Relaxed point defects in CuTaTi5O13 (Cm)

Each is one defect in a periodic cell, named by the atoms that it adds and removes. Nearby atoms may have rearranged, and its site needn't be the most stable one. Unless it was free, the lattice is the bulk crystal's, which may come from another functional.

Cu in place of one Ta atom (Cu4O39Ta2Ti15, charge -4), loosely relaxed in r2SCAN:
60
Lattice="7.6218 -5.6006 -0.1547 7.6218 5.6006 -0.1547 -1.716 0 9.3079" pbc="T T T"
O 15.009 0.012 -0.206
Cu 1.546 -0.001 0.594
O 12.472 0 0.579
Ta 9.263 -1.945 0.657
Ta 9.263 1.947 0.657
O 5.049 -1.851 0.762
O 5.049 1.854 0.761
O 9.869 -3.717 0.903
O 9.703 0.001 0.88
O 9.869 3.719 0.904
Ti 11.518 0.001 1.997
O 10.962 -1.852 2.123
Ti 3.929 -1.829 2.102
Ti 3.928 1.831 2.102
O 10.963 1.854 2.123
O 8.322 -1.876 2.416
O 8.322 1.878 2.417
O 3.558 0.001 2.466
O 0.594 0 2.664
O 12.707 0 3.522
O 5.111 -1.992 3.714
O 10.007 0.001 3.738
O 5.111 1.994 3.714
Ti 9.5 -1.878 3.785
Ti 1.892 0.001 3.786
Ti 9.5 1.879 3.784
O 2.439 -1.891 3.883
O 2.438 1.893 3.883
Cu -0.717 -0.001 4.29
Cu 6.769 -2.005 4.545
Cu 6.77 2.007 4.543
O 11.102 -1.855 5.135
Ti 11.693 0.001 5.126
O 11.102 1.857 5.135
Ti 4.061 -1.855 5.27
O 8.444 -1.919 5.327
O 3.608 0.001 5.267
Ti 4.062 1.858 5.27
O 8.444 1.921 5.326
O 0.869 0.001 5.41
O 12.785 0.001 6.472
O 5.209 -1.903 6.628
O 5.209 1.907 6.628
O 10.095 0.002 6.67
O 2.575 -1.874 6.863
Ti 9.673 -1.863 6.9
O 2.575 1.877 6.865
Ti 9.672 1.866 6.898
Ti 1.965 0.002 6.989
O 3.687 -3.706 8.132
O 3.798 0.001 8.132
O 3.688 3.711 8.133
O 8.498 -1.837 8.229
Ti 11.87 0.004 8.246
O 8.498 1.84 8.228
Ti 4.221 -1.859 8.325
O 0.879 -0.001 8.263
Ti 4.221 1.863 8.325
O 5.878 -1.958 9.144
O 5.878 1.962 9.144

Cu in place of one Ta atom (Cu4O39Ta2Ti15, charge -3, atomic moments summing to 1 μB), loosely relaxed in r2SCAN:
60
Lattice="7.6218 -5.6006 -0.1547 7.6218 5.6006 -0.1547 -1.716 0 9.3079" pbc="T T T"
O 15.068 0.012 -0.278
O 12.526 0.001 0.58
Ta 9.255 -1.933 0.653
Cu 1.563 -0.001 0.703
Ta 9.256 1.935 0.652
O 5.055 -1.857 0.782
O 5.055 1.86 0.781
O 9.871 -3.707 0.895
O 9.725 0.001 0.877
O 9.871 3.71 0.895
Ti 11.547 0.001 1.984
O 10.976 -1.851 2.116
Ti 3.944 -1.841 2.123
Ti 3.943 1.843 2.122
O 10.976 1.854 2.116
O 8.33 -1.865 2.413
O 8.329 1.867 2.412
O 3.54 0.001 2.452
O 0.68 -0.002 2.561
O 12.731 0 3.518
O 5.106 -1.959 3.729
O 10.027 0.001 3.732
O 5.106 1.961 3.729
Ti 9.502 -1.87 3.784
Ti 1.925 0.001 3.808
Ti 9.503 1.871 3.783
O 2.434 -1.889 3.88
O 2.433 1.891 3.879
Cu -0.662 0.001 4.192
Cu 6.768 -1.927 4.547
Cu 6.769 1.931 4.545
O 11.103 -1.862 5.138
Ti 11.69 0.001 5.116
O 11.103 1.864 5.138
Ti 4.044 -1.854 5.282
O 8.447 -1.892 5.325
O 3.554 0.001 5.272
Ti 4.045 1.856 5.281
O 8.447 1.894 5.324
O 0.857 0.001 5.383
O 12.796 0.001 6.447
O 5.181 -1.864 6.645
O 5.182 1.867 6.645
O 10.122 0.002 6.673
O 2.536 -1.864 6.882
Ti 9.665 -1.857 6.898
O 2.536 1.867 6.883
Ti 9.664 1.86 6.897
Ti 1.914 0.001 7.03
O 3.697 -3.706 8.131
O 3.699 3.71 8.131
O 8.496 -1.824 8.226
O 3.715 0.002 8.151
Ti 11.892 0.004 8.222
O 8.495 1.827 8.225
Ti 4.205 -1.856 8.336
O 0.785 0 8.299
Ti 4.205 1.86 8.335
O 5.872 -1.941 9.145
O 5.872 1.945 9.145

Ti in place of one O atom (Cu3O38Ta3Ti16, charge +2, atomic moments summing to 1.8 μB), loosely relaxed in r2SCAN:
60
Lattice="7.6218 -5.6006 -0.1547 7.6218 5.6006 -0.1547 -1.716 0 9.3079" pbc="T T T"
O 12.623 -0.003 0.549
Ta 9.192 -1.842 0.594
Ta 9.193 1.844 0.593
O 9.703 -3.719 0.847
Ta 1.531 0.002 0.759
O 9.768 0.001 0.757
O 9.705 3.72 0.847
O 5.139 -1.617 0.871
O 5.137 1.619 0.87
O 10.967 -1.835 2.037
Ti 11.634 0 1.976
O 10.971 1.836 2.036
Ti 3.818 -1.925 2.116
Ti 3.817 1.925 2.115
O 3.349 0 2.154
Ti 5.525 0 2.264
O 8.306 -1.75 2.367
O 8.308 1.75 2.367
O 0.672 -0.005 2.503
O 12.743 -0.002 3.511
O 5.017 -1.507 3.61
O 5.015 1.51 3.609
O 10.054 0 3.696
O 2.4 -1.855 3.836
Ti 9.454 -1.839 3.766
Ti 9.455 1.839 3.766
O 2.397 1.853 3.837
Ti 1.788 0 3.925
Cu 6.743 5.591 4.579
O 11.114 -1.882 5.076
Ti 11.685 0 5.086
O 11.114 1.881 5.076
Ti 4.01 -1.844 5.174
Ti 4.008 1.844 5.174
O 8.498 -1.822 5.337
O 8.497 1.822 5.337
O 0.814 -0.002 5.483
Cu 6.834 -1.639 6.016
Cu 6.832 1.636 6.016
O 12.792 -0.002 6.457
O 5.129 -1.64 6.601
O 5.127 1.638 6.601
O 2.569 -1.831 6.807
O 10.198 0 6.75
O 2.567 1.832 6.809
Ti 9.694 -1.891 6.884
Ti 9.695 1.891 6.883
Ti 1.959 -0.001 7.045
O 3.626 0 8.13
Ti 11.786 0 8.142
O 3.726 -3.676 8.151
O 8.507 -1.921 8.206
O 8.506 1.92 8.204
O 3.727 3.676 8.15
Ti 4.151 -1.824 8.342
Ti 4.15 1.824 8.342
O 0.822 -0.004 8.39
O 13.439 0.01 8.941
O 5.852 -1.808 9.062
O 5.852 1.814 9.061

Ti in place of one O atom (Cu3O38Ta3Ti16, charge +4, atomic moments summing to 1.7 μB), loosely relaxed in r2SCAN:
60
Lattice="7.6218 -5.6006 -0.1547 7.6218 5.6006 -0.1547 -1.716 0 9.3079" pbc="T T T"
Ta 9.25 -1.81 0.617
Ta 9.226 1.912 0.641
O 12.819 -0.014 0.732
O 9.89 -3.688 0.784
O 9.79 0.052 0.825
O 5.187 -1.959 0.875
Ta 2.012 0.015 0.914
O 5.13 1.931 0.885
O 9.959 3.682 0.862
O 11.009 -1.817 2.13
Ti 11.66 0.014 2.067
O 11.001 1.83 2.143
Ti 4.116 -1.959 2.213
O 3.501 0.011 2.153
O 0.781 -0.009 2.326
Ti 4.026 1.982 2.267
O 8.38 -1.888 2.38
O 8.32 1.853 2.386
O 12.712 0.01 3.645
Ti 9.534 1.873 3.748
O 5.124 -1.885 3.796
Ti 9.497 -1.864 3.766
O 10.09 -0.006 3.782
O 2.487 1.847 3.828
O 5.118 1.889 3.77
O 2.42 -1.84 3.856
Ti 1.85 -0.014 3.933
Cu 6.897 1.874 4.242
Cu 6.756 -5.546 4.528
Cu 6.762 -1.921 4.642
O 11.102 -1.887 5.185
Ti 11.625 0.014 5.188
O 11.114 1.858 5.189
Ti 4.012 -1.854 5.328
O 8.463 -1.936 5.335
O 3.41 0.019 5.287
Ti 4.015 1.836 5.31
O 8.449 1.87 5.279
O 0.789 0.046 5.433
O 5.108 -1.762 6.693
O 12.847 -0.17 6.657
O 5.225 2.012 6.668
Ti 9.604 -1.917 6.847
O 2.429 -1.84 6.848
O 10.157 -0.003 6.803
Ti 9.535 1.909 6.841
O 2.538 1.808 6.994
Ti 1.859 -0.044 7.081
Ti 5.82 3.675 7.473
O 8.348 1.922 8.147
O 3.826 3.689 8.108
O 3.65 -3.675 8.151
Ti 11.53 0.079 8.233
O 8.589 -1.836 8.268
O 0.435 -0.171 8.251
O 3.494 -0.045 8.277
Ti 4.212 -1.865 8.391
Ti 4.042 1.776 8.504
O 5.905 -1.803 9.11
O 5.859 2.263 9.087

Ti in place of one O atom (Cu3O38Ta3Ti16, charge +6), loosely relaxed in r2SCAN:
60
Lattice="7.6218 -5.6006 -0.1547 7.6218 5.6006 -0.1547 -1.716 0 9.3079" pbc="T T T"
O 12.525 0.001 0.525
Ta 9.151 -1.861 0.63
Ta 9.149 1.86 0.632
O 4.891 -1.827 0.748
O 4.891 1.826 0.745
Ta 1.49 0 0.754
O 9.62 -3.731 0.872
O 9.682 -0.001 0.871
O 9.616 3.73 0.872
Ti 11.57 0 1.949
O 10.861 -1.89 2.071
O 10.861 1.889 2.072
Ti 3.852 -1.862 2.189
Ti 3.854 1.86 2.186
O 3.216 -0.001 2.253
O 8.219 -1.926 2.409
O 8.218 1.924 2.411
O 0.524 0 2.59
O 12.727 -0.002 3.472
O 5.086 -1.917 3.625
O 5.087 1.913 3.626
Ti 9.479 -1.83 3.733
O 10.001 -0.001 3.717
Ti 9.478 1.828 3.734
Ti 1.782 0 3.809
Cu 6.921 -1.985 4.024
O 2.559 -1.772 3.996
O 2.56 1.771 3.996
Cu 6.92 1.986 4.03
Cu -0.713 -0.004 4.323
O 11.145 -1.82 5.118
Ti 11.773 -0.001 5.08
O 11.146 1.819 5.118
Ti 4.095 -2.09 5.195
Ti 4.098 2.09 5.196
O 8.442 -1.944 5.277
O 8.442 1.944 5.278
O 0.887 -0.001 5.467
O 5.337 -1.428 6.419
O 5.332 1.441 6.432
O 12.778 -0.001 6.5
O 10.074 0 6.714
O 2.677 -1.793 6.843
Ti 9.523 -1.85 6.843
O 2.676 1.793 6.844
Ti 9.523 1.851 6.845
Ti 1.878 0 7.041
Ti 5.706 0 7.462
O 3.899 -0.001 8.049
O 3.673 -3.727 8.076
Ti 11.757 0.001 8.133
O 3.673 3.729 8.076
O 8.4 -1.867 8.218
O 8.4 1.866 8.219
O 0.849 -0.001 8.439
Ti 3.993 -1.985 8.491
Ti 3.992 1.987 8.487
O 5.808 -1.534 8.971
O 13.379 0.004 8.993
O 5.807 1.534 8.975

Ti in place of one O atom (Cu3O38Ta3Ti16, charge -2), loosely relaxed in r2SCAN:
60
Lattice="7.6218 -5.6006 -0.1547 7.6218 5.6006 -0.1547 -1.716 0 9.3079" pbc="T T T"
O 15.138 0.002 -0.281
O 12.583 0.001 0.531
O 5.06 -1.892 0.724
Ta 9.196 -1.873 0.66
O 5.062 1.892 0.725
Ta 9.197 1.873 0.66
O 9.687 0 0.762
O 9.732 -3.742 0.897
Ta 1.503 0 0.887
O 9.731 3.741 0.898
O 10.926 -1.807 2.027
Ti 11.58 0 1.959
O 10.927 1.807 2.028
Ti 3.978 -1.939 2.099
Ti 3.979 1.939 2.097
O 3.561 -0.001 2.265
O 8.278 -1.783 2.391
O 8.279 1.781 2.389
O 0.78 0 2.631
O 12.791 0.001 3.467
O 10.063 -0.001 3.644
O 5.139 -2.062 3.734
O 5.138 2.063 3.735
O 2.38 -1.966 3.841
Ti 9.433 -1.842 3.804
Ti 4.956 -0.001 3.751
Ti 9.435 1.841 3.803
O 2.38 1.966 3.842
Ti 2.316 0 4.018
Cu -0.614 0.006 4.263
Cu 6.676 2.054 4.847
Cu 6.67 -2.052 4.869
Ti 11.732 -0.001 5.031
O 11.012 -1.766 5.157
O 11.012 1.764 5.156
Ti 3.911 -1.941 5.297
Ti 3.909 1.939 5.298
O 8.424 -1.868 5.391
O 0.917 0 5.444
O 8.423 1.866 5.388
O 12.768 -0.002 6.471
O 5.196 -1.73 6.561
O 5.192 1.733 6.566
O 2.545 -1.855 6.868
Ti 9.644 -1.864 6.924
O 10.101 0 6.85
O 2.542 1.855 6.869
Ti 9.645 1.865 6.922
Ti 1.894 0.001 7.021
O 3.751 -3.71 8.084
O 3.704 0 8.129
Ti 11.785 0 8.125
O 3.75 3.71 8.086
O 8.513 -1.929 8.272
Ti 4.201 -1.828 8.28
Ti 4.203 1.828 8.277
O 8.514 1.929 8.272
O 0.827 -0.002 8.449
O 5.868 -1.925 9.092
O 5.869 1.923 9.092

Ti in place of one O atom (Cu3O38Ta3Ti16, charge +3, atomic moments summing to 0.9 μB), loosely relaxed in r2SCAN:
60
Lattice="7.6218 -5.6006 -0.1547 7.6218 5.6006 -0.1547 -1.716 0 9.3079" pbc="T T T"
Ta 9.254 -1.844 0.621
Ta 9.218 1.898 0.658
O 9.801 -3.745 0.759
O 5.148 -1.9 0.843
Ta 1.8 -0.032 0.822
O 9.754 0.04 0.844
O 12.8 0.015 0.774
O 5.064 1.886 0.848
O 9.94 3.692 0.871
O 10.986 -1.853 2.105
Ti 11.624 0.008 2.092
O 10.995 1.843 2.14
Ti 4.076 -1.912 2.186
O 3.368 0.001 2.162
Ti 3.978 1.91 2.249
O 8.367 -1.892 2.385
O 0.712 -0.011 2.397
O 8.324 1.87 2.408
O 12.704 0.005 3.631
O 5.112 1.862 3.743
O 5.118 -1.859 3.769
Ti 9.493 -1.87 3.766
O 10.087 -0.012 3.762
O 2.476 1.856 3.838
Ti 9.538 1.875 3.769
O 2.414 -1.846 3.876
Ti 1.851 -0.008 3.887
Cu 6.873 1.837 4.311
Cu 6.762 -5.528 4.5
Cu 6.76 -1.91 4.64
O 11.089 -1.884 5.176
Ti 11.639 0.006 5.207
O 11.128 1.859 5.177
Ti 4.024 -1.844 5.315
O 3.429 0.03 5.302
O 8.462 1.837 5.306
Ti 4.051 1.853 5.325
O 8.461 -1.909 5.35
O 0.803 0.059 5.414
O 12.917 -0.203 6.565
O 5.137 -1.774 6.67
O 5.222 2.091 6.687
O 2.459 -1.855 6.848
Ti 9.625 -1.881 6.849
O 10.228 -0.002 6.799
Ti 9.583 1.893 6.866
Ti 1.898 -0.034 7.021
O 2.548 1.839 6.996
Ti 5.864 3.801 7.613
O 3.702 -3.681 8.154
O 0.503 -0.161 8.199
O 3.567 -0.036 8.21
O 8.406 1.917 8.186
O 3.864 3.722 8.154
O 8.613 -1.817 8.282
Ti 11.632 0.065 8.323
Ti 4.225 -1.87 8.374
Ti 4.046 1.774 8.476
O 5.91 -1.826 9.108
O 5.857 2.18 9.095

Ti in place of one O atom (Cu3O38Ta3Ti16, charge +5, atomic moments summing to 0.7 μB), loosely relaxed in r2SCAN:
60
Lattice="7.6218 -5.6006 -0.1547 7.6218 5.6006 -0.1547 -1.716 0 9.3079" pbc="T T T"
O 12.546 0 0.542
Ta 9.157 -1.854 0.626
Ta 9.156 1.853 0.627
O 4.895 -1.839 0.752
Ta 1.509 0 0.758
O 4.897 1.837 0.751
O 9.622 -3.724 0.855
O 9.696 -0.001 0.864
O 9.62 3.724 0.855
Ti 11.573 0 1.955
O 10.872 -1.884 2.058
O 10.872 1.883 2.059
Ti 3.851 -1.865 2.197
O 3.231 0 2.233
Ti 3.852 1.864 2.194
O 8.226 -1.919 2.399
O 8.226 1.918 2.4
O 0.568 -0.001 2.59
O 12.72 -0.002 3.486
O 5.08 -1.878 3.625
O 5.081 1.878 3.625
Ti 9.487 -1.842 3.74
O 10.005 -0.001 3.71
Ti 9.486 1.84 3.741
Ti 1.829 -0.001 3.838
O 2.513 -1.815 3.935
O 2.513 1.815 3.935
Cu 6.919 -1.985 4.017
Cu 6.919 1.987 4.018
Cu -0.701 -0.003 4.295
O 11.113 -1.849 5.121
Ti 11.732 0 5.082
O 11.113 1.849 5.12
Ti 4.077 -2.002 5.205
Ti 4.078 2.003 5.204
O 8.426 -1.935 5.277
O 8.426 1.935 5.278
O 0.882 -0.001 5.469
O 5.354 -1.482 6.469
O 12.758 -0.001 6.493
O 5.349 1.488 6.476
O 10.073 0 6.71
Ti 9.528 -1.853 6.829
Ti 9.528 1.853 6.83
O 2.662 -1.812 6.877
O 2.66 1.812 6.879
Ti 1.902 0 7.026
Ti 5.686 0.001 7.453
O 3.677 -3.738 8.091
O 3.892 -0.001 8.06
Ti 11.768 0.001 8.136
O 3.678 3.739 8.091
O 8.401 -1.86 8.208
O 8.4 1.859 8.208
O 0.87 -0.001 8.436
Ti 3.993 -1.995 8.493
Ti 3.994 1.996 8.49
O 5.805 -1.526 8.99
O 13.395 0.002 8.987
O 5.804 1.526 8.993

Ti in place of one O atom (Cu3O38Ta3Ti16, charge -1, atomic moments summing to 0.8 μB), loosely relaxed in r2SCAN:
60
Lattice="7.6218 -5.6006 -0.1547 7.6218 5.6006 -0.1547 -1.716 0 9.3079" pbc="T T T"
O 15.131 0.001 -0.302
O 12.59 0.002 0.488
Ta 9.183 -1.864 0.61
Ta 9.183 1.863 0.61
O 5.012 -1.88 0.685
O 9.693 0 0.68
O 5.012 1.882 0.684
Ta 1.49 0.001 0.847
O 9.693 -3.74 0.867
O 9.692 3.741 0.868
Ti 11.605 0.001 1.929
O 10.913 -1.806 1.968
O 10.913 1.807 1.969
Ti 3.93 -1.944 2.073
Ti 3.931 1.945 2.072
O 3.528 0 2.273
O 8.282 -1.751 2.356
O 8.282 1.751 2.356
O 0.763 0.001 2.601
O 12.832 0 3.418
O 5.065 -2.047 3.633
O 10.132 0 3.579
O 5.066 2.046 3.633
Ti 9.448 -1.813 3.735
Ti 4.987 -0.001 3.734
Ti 9.447 1.813 3.735
O 2.375 -1.972 3.82
O 2.376 1.972 3.819
Ti 2.189 -0.001 3.987
Cu -0.546 -0.002 4.135
Ti 11.791 0 4.983
O 11.041 -1.75 5.129
O 11.039 1.749 5.129
Ti 3.98 -1.989 5.188
Ti 3.98 1.988 5.187
O 8.478 -1.72 5.332
O 8.476 1.719 5.332
O 0.969 0 5.447
Cu 6.815 -1.407 5.969
Cu 6.81 1.4 5.96
O 12.79 0.001 6.451
O 5.151 -1.654 6.58
O 5.151 1.658 6.581
O 2.558 -1.843 6.805
O 2.557 1.843 6.807
Ti 9.673 -1.865 6.88
O 10.114 0 6.868
Ti 9.672 1.865 6.88
Ti 1.916 0.001 7.073
O 3.754 -3.701 8.055
O 3.636 0 8.126
Ti 11.783 0 8.088
O 3.755 3.702 8.056
O 8.475 -1.96 8.194
O 8.478 1.963 8.197
Ti 4.143 -1.836 8.314
Ti 4.144 1.835 8.312
O 0.795 0 8.42
O 5.837 -1.893 9.064
O 5.838 1.891 9.064

Ta in place of one O atom (Cu3O38Ta4Ti15, charge +1, atomic moments summing to 1.7 μB), loosely relaxed in r2SCAN:
60
Lattice="7.6218 -5.6006 -0.1547 7.6218 5.6006 -0.1547 -1.716 0 9.3079" pbc="T T T"
O 7.597 2.426 -0.051
Ta 9.412 1.889 0.549
Ta 9.214 -1.874 0.641
Ta 1.803 -0.103 0.582
Ta 6.98 4.236 0.729
O 9.526 -3.779 0.798
O 2.541 -1.929 0.793
O 9.886 0.013 0.795
O 5.065 1.887 0.828
O 5.28 -1.812 0.918
O 13.046 -0.203 0.875
Ti 11.613 -0.037 2.034
O 11.069 1.85 1.994
O 10.979 -1.908 2.051
Ti 4.12 -1.877 2.183
O 3.274 -0.012 2.18
Ti 3.971 1.854 2.2
O 0.529 -0.519 2.293
O 8.418 1.905 2.265
O 8.347 -1.759 2.395
O 12.739 -0.007 3.576
Ti 1.815 -0.071 3.739
O 10.13 -0.014 3.673
O 5.076 1.816 3.725
Ti 9.522 1.855 3.702
O 2.453 -1.902 3.791
Ti 9.491 -1.902 3.777
O 5.137 -1.844 3.794
O 2.378 1.853 3.8
Cu 6.732 1.782 4.548
Cu 6.712 -5.536 4.653
Cu 6.76 -1.835 4.731
O 11.145 -1.876 5.144
Ti 11.647 0.001 5.095
O 11.076 1.86 5.125
O 8.446 1.806 5.217
Ti 3.984 -1.859 5.306
O 0.823 0.032 5.339
O 3.384 -0.004 5.256
Ti 4.018 1.831 5.324
O 8.496 -1.846 5.373
O 12.887 0.146 6.471
O 5.117 -1.847 6.659
O 5.17 1.734 6.683
O 2.448 -1.867 6.846
O 10.239 0.001 6.752
Ti 9.581 1.88 6.814
Ti 9.668 -1.852 6.916
Ti 1.969 0.003 6.896
O 2.593 1.889 6.92
Ti 11.878 0.164 7.99
O 8.272 1.739 8.026
O 0.576 0.013 8.096
O 3.588 -3.648 8.24
O 3.564 -0.018 8.2
O 8.6 -1.889 8.298
Ti 4.158 1.855 8.321
O 3.882 3.776 8.298
Ti 4.188 -1.801 8.369
O 5.908 -1.691 9.07

Ta in place of one O atom (Cu3O38Ta4Ti15, charge +3), loosely relaxed in r2SCAN:
60
Lattice="7.6218 -5.6006 -0.1547 7.6218 5.6006 -0.1547 -1.716 0 9.3079" pbc="T T T"
O 7.611 2.511 -0.021
Ta 9.213 -1.869 0.618
Ta 1.871 -0.068 0.591
Ta 9.407 1.871 0.585
O 9.604 -3.771 0.806
O 2.482 -1.917 0.808
O 9.892 -0.006 0.795
O 5.086 1.867 0.826
Ta 6.975 4.238 0.792
O 5.241 -1.802 0.89
O 13.033 -0.214 0.883
O 11.062 1.839 1.975
O 11.002 -1.9 2.073
Ti 11.615 -0.04 2.055
Ti 4.115 -1.878 2.177
O 3.292 -0.014 2.192
Ti 3.998 1.855 2.197
O 0.552 -0.468 2.293
O 8.418 1.848 2.284
O 8.362 -1.786 2.382
O 12.742 0.016 3.576
O 10.137 -0.014 3.663
O 5.082 1.808 3.726
Ti 9.504 1.851 3.734
O 2.427 -1.89 3.802
O 5.133 -1.861 3.773
Ti 9.507 -1.91 3.751
Ti 1.821 -0.062 3.758
O 2.387 1.835 3.795
Cu 6.78 -1.864 4.647
Cu 6.727 1.75 4.553
Cu 6.716 -5.497 4.654
O 11.149 -1.878 5.142
Ti 11.65 -0.001 5.101
O 11.063 1.858 5.126
O 8.434 1.788 5.244
Ti 4.006 -1.87 5.292
O 8.491 -1.866 5.343
O 3.384 -0.005 5.258
O 0.832 0.072 5.34
Ti 4.04 1.836 5.325
O 12.866 0.14 6.481
O 5.1 -1.863 6.663
O 10.214 -0.006 6.749
O 5.175 1.743 6.702
O 2.428 -1.861 6.84
Ti 9.553 1.881 6.83
Ti 9.62 -1.853 6.871
Ti 1.977 -0.003 6.9
O 2.607 1.896 6.925
Ti 11.831 0.168 7.981
O 8.269 1.73 8.047
O 0.598 0.024 8.091
O 3.568 -3.651 8.228
O 3.569 -0.005 8.169
O 8.579 -1.901 8.265
Ti 4.168 1.875 8.315
O 3.871 3.768 8.309
Ti 4.183 -1.796 8.363
O 5.896 -1.7 9.071

Ta in place of one O atom (Cu3O38Ta4Ti15, charge +5), loosely relaxed in r2SCAN:
60
Lattice="7.6218 -5.6006 -0.1547 7.6218 5.6006 -0.1547 -1.716 0 9.3079" pbc="T T T"
Ta 9.465 1.863 0.487
Ta 9.223 -1.888 0.591
Ta 1.842 -0.08 0.643
O 2.522 -1.892 0.718
O 9.73 -3.785 0.797
O 5.264 -1.851 0.842
O 9.783 -0.001 0.837
O 13.136 -0.424 0.953
O 5.418 2.308 1.098
Ta 6.879 3.767 1.103
O 11.019 1.831 1.95
Ti 4.125 -1.88 2.121
O 10.978 -1.871 2.11
O 3.336 0.002 2.109
Ti 11.659 -0.043 2.058
O 0.574 -0.528 2.207
Ti 4.035 1.898 2.187
O 8.263 2.366 2.168
O 8.316 -1.862 2.332
O 10.031 0.038 3.642
O 12.711 0.034 3.583
Ti 9.431 -1.868 3.708
O 5.101 -1.849 3.741
O 5.066 1.808 3.734
Ti 9.363 1.926 3.689
O 2.401 -1.863 3.804
Ti 1.747 -0.058 3.835
O 2.363 1.831 3.79
Cu 6.706 -1.812 4.693
Cu 6.558 -5.494 5.03
Cu 6.574 1.752 4.98
O 11.084 -1.864 5.091
Ti 11.554 0.014 5.056
O 10.986 1.875 5.109
Ti 3.981 -1.852 5.246
Ti 3.91 1.846 5.203
O 8.418 1.842 5.246
O 8.432 -1.837 5.331
O 3.313 -0.003 5.252
O 0.784 0.032 5.371
O 12.898 0.114 6.429
O 5.231 1.729 6.535
O 5.092 -1.817 6.61
Ti 9.568 -1.869 6.813
O 10.292 -0.048 6.774
Ti 9.662 1.885 6.8
O 2.459 -1.852 6.928
O 2.615 1.913 6.907
Ti 1.978 0.014 6.983
Ti 11.927 0.057 7.956
O 8.382 1.694 8.029
O 0.567 0.06 8.12
Ti 4.348 1.84 8.127
O 3.688 -3.743 8.192
O 3.614 0.05 8.205
O 8.641 -1.862 8.287
Ti 4.211 -1.833 8.334
O 4.057 3.745 8.31
O 5.925 -1.837 9.005
O 5.968 2.307 9.119

Ta in place of one O atom (Cu3O38Ta4Ti15, charge +7), loosely relaxed in r2SCAN:
60
Lattice="7.6218 -5.6006 -0.1547 7.6218 5.6006 -0.1547 -1.716 0 9.3079" pbc="T T T"
O 7.682 5.16 0.183
Ta 1.908 -0.009 0.486
Ta 9.433 1.909 0.488
Ta 9.188 -1.847 0.669
O 2.441 -1.832 0.762
O 5.173 -1.809 0.779
O 9.697 -3.761 0.884
O 9.661 0.052 0.879
O 5.241 2.139 1.027
Ta 6.593 3.459 1.009
O 13.012 -0.613 1.085
O 10.937 1.87 1.967
Ti 4.107 -1.882 2.141
Ti 11.592 -0.016 2.121
O 8.069 2.62 2.139
O 10.896 -1.848 2.156
O 3.212 0.014 2.173
Ti 3.861 1.909 2.235
O 8.269 -1.873 2.405
O 12.641 0.117 3.605
O 5.123 -1.892 3.714
O 9.968 0.076 3.676
O 5.09 1.86 3.651
Ti 9.312 1.957 3.715
O 2.386 -1.857 3.805
Ti 9.371 -1.796 3.777
O 2.442 1.892 3.849
Ti 2.092 -0.009 4.031
Cu 6.642 1.727 4.831
O 11.128 -1.801 5.1
Ti 11.58 0.058 5.075
O 10.939 1.87 5.115
Ti 4.007 2.012 5.15
Ti 4.061 -1.945 5.222
Cu 6.604 -1.921 5.266
O 3.492 0.001 5.262
O 8.425 1.841 5.287
O 8.476 -1.865 5.435
O 0.915 0.056 5.384
Cu 6.757 -5.419 5.602
O 5.375 1.729 6.415
O 12.886 0.146 6.496
O 5.192 -1.968 6.592
O 10.31 -0.05 6.844
Ti 9.678 1.845 6.832
O 2.542 -1.882 6.933
Ti 9.615 -1.876 6.932
Ti 2.175 -0.018 6.95
O 2.752 1.913 6.868
Ti 4.445 1.732 7.944
O 3.764 -0.001 8.115
Ti 11.973 0.051 8.052
O 0.766 0.218 8.088
O 8.406 1.762 8.082
O 3.695 -3.795 8.264
O 4.068 3.689 8.332
Ti 4.239 -1.923 8.37
O 8.682 -1.89 8.399
O 5.92 -1.9 9.034
O 5.92 2.191 9.076

Ta in place of one O atom (Cu3O38Ta4Ti15, charge -1), loosely relaxed in r2SCAN:
60
Lattice="7.6218 -5.6006 -0.1547 7.6218 5.6006 -0.1547 -1.716 0 9.3079" pbc="T T T"
Ta 9.211 -1.863 0.623
O 12.615 0.031 0.59
O 5.001 -1.845 0.73
Ta 9.21 1.879 0.676
O 9.77 -3.713 0.832
Ta 1.578 0.014 0.815
O 9.737 0.012 0.837
O 5.014 1.835 0.753
O 9.707 3.752 0.95
O 10.997 -1.859 2.036
Ti 11.58 0.005 1.981
Ti 3.993 -1.846 2.118
Ti 3.961 1.882 2.121
O 10.948 1.894 2.111
O 3.325 0.003 2.256
O 8.343 -1.837 2.384
O 8.288 1.796 2.429
O 0.648 0.212 2.53
O 12.728 0.035 3.493
O 5.076 -1.853 3.697
O 10.099 -0.035 3.709
O 5.104 1.869 3.665
Ti 9.479 -1.839 3.786
Ti 9.533 1.834 3.767
Ti 1.886 0.083 3.931
O 2.442 1.939 3.91
O 2.248 -1.837 3.986
Cu 6.964 5.368 4.035
Cu 6.803 1.686 4.345
Cu 6.696 -1.812 4.679
O 11.138 -1.839 5.124
Ti 11.733 0.005 5.108
O 11.107 1.873 5.137
Ti 4.054 -1.841 5.316
O 8.436 -1.801 5.333
O 3.527 0.033 5.263
Ti 4.067 1.902 5.273
Ta 8.409 3.819 5.344
O 8.37 1.67 5.405
O 12.815 -0.006 6.486
O 5.291 -1.865 6.563
O 5.197 1.931 6.629
O 10.21 -0.025 6.747
O 2.518 -1.867 6.823
O 2.532 1.901 6.829
Ti 9.634 -1.86 6.877
Ti 9.675 1.808 6.957
Ti 2.058 0.055 7.106
O 3.766 -3.742 8.138
O 3.803 0.013 8.112
O 8.498 -1.846 8.226
Ti 11.823 -0.023 8.166
O 3.705 3.722 8.165
Ti 4.203 -1.864 8.286
Ti 4.222 1.881 8.322
O 8.53 1.936 8.324
O 0.852 -0.001 8.437
O 5.856 -1.892 9.125
O 5.863 1.915 9.147
O 5.846 5.513 9.144
